Relaxed structures from a DFT study of the reaction Ru(EtCp)2* + H* → Ru(EtCp)* + EtCpH* on Ru(0001) precovered with 5.0 H per nm²

They can include metastable forms and reference structures, such as a clean host or a free molecule. Learned potentials proposed many of the starting structures, and made any amorphous part.

A slab (H8Ru100), relaxed in rev-vdW-DF2 with the first 50 atoms held:
108
Lattice="13.5531 0 0 -6.7765 11.7373 0 0 0 27.5" pbc="T T F"
Ru 0 1.565 6
Ru 2.711 1.565 6
Ru 5.421 1.565 6
Ru 8.132 1.565 6
Ru 10.842 1.565 6
Ru -1.355 3.912 6
Ru 1.355 3.912 6
Ru 4.066 3.912 6
Ru 6.777 3.912 6
Ru 9.487 3.912 6
Ru -2.711 6.26 6
Ru 0 6.26 6
Ru 2.711 6.26 6
Ru 5.421 6.26 6
Ru 8.132 6.26 6
Ru -4.066 8.607 6
Ru -1.355 8.607 6
Ru 1.355 8.607 6
Ru 4.066 8.607 6
Ru 6.776 8.607 6
Ru -5.421 10.955 6
Ru -2.711 10.955 6
Ru 0 10.955 6
Ru 2.711 10.955 6
Ru 5.421 10.955 6
Ru 1.355 0.782 8.138
Ru 4.066 0.782 8.138
Ru 6.777 0.782 8.138
Ru 9.487 0.782 8.138
Ru 12.198 0.782 8.138
Ru 0 3.13 8.138
Ru 2.711 3.13 8.138
Ru 5.421 3.13 8.138
Ru 8.132 3.13 8.138
Ru 10.843 3.13 8.138
Ru -1.355 5.477 8.138
Ru 1.355 5.477 8.138
Ru 4.066 5.477 8.138
Ru 6.777 5.477 8.138
Ru 9.487 5.477 8.138
Ru -2.711 7.825 8.138
Ru 0 7.825 8.138
Ru 2.711 7.825 8.138
Ru 5.421 7.825 8.138
Ru 8.132 7.825 8.138
Ru -4.066 10.172 8.138
Ru -1.355 10.172 8.138
Ru 1.355 10.172 8.138
Ru 4.066 10.172 8.138
Ru 6.777 10.172 8.138
Ru 0.004 1.566 10.273
Ru 2.709 1.571 10.262
Ru 5.415 1.565 10.269
Ru 8.131 1.569 10.265
Ru 10.844 1.56 10.256
Ru -1.359 3.914 10.27
Ru 1.357 3.906 10.27
Ru 4.07 3.914 10.261
Ru 6.777 3.912 10.27
Ru 9.487 3.907 10.271
Ru -2.709 6.261 10.28
Ru 0.005 6.265 10.269
Ru 2.713 6.26 10.278
Ru 5.422 6.262 10.273
Ru 8.131 6.264 10.272
Ru -4.065 8.606 10.275
Ru -1.357 8.606 10.251
Ru 1.353 8.602 10.27
Ru 4.072 8.605 10.259
Ru 6.771 8.604 10.256
Ru -5.421 10.952 10.267
Ru -2.709 10.956 10.273
Ru 0.002 10.952 10.276
Ru 2.709 10.954 10.279
Ru 5.423 10.954 10.282
Ru 4.056 0.78 12.349
Ru 5.427 3.139 12.33
Ru 8.113 3.142 12.337
Ru 10.847 3.121 12.349
Ru 4.077 5.47 12.333
Ru 6.769 5.468 12.332
Ru 5.421 7.824 12.331
Ru 8.12 7.84 12.35
Ru -4.058 10.171 12.335
Ru 1.375 0.769 12.374
Ru 6.775 0.797 12.37
Ru 9.484 0.797 12.371
Ru 12.192 0.789 12.373
Ru 2.73 3.146 12.351
Ru -0.008 3.152 12.352
Ru -1.334 5.469 12.353
Ru 1.359 5.469 12.352
Ru 9.475 5.466 12.373
Ru -2.702 7.847 12.354
Ru -0.019 7.837 12.351
Ru 2.726 7.835 12.351
Ru 1.358 10.148 12.356
Ru 4.065 10.14 12.355
Ru 6.792 10.143 12.353
Ru -1.369 10.152 12.352
H 5.403 0.014 13.418
H 8.131 0.031 13.42
H 10.84 0.025 13.422
H 1.382 2.356 13.412
H 10.842 4.67 13.423
H 1.359 7.045 13.413
H 9.46 7.049 13.416
H -6.756 11.721 13.414
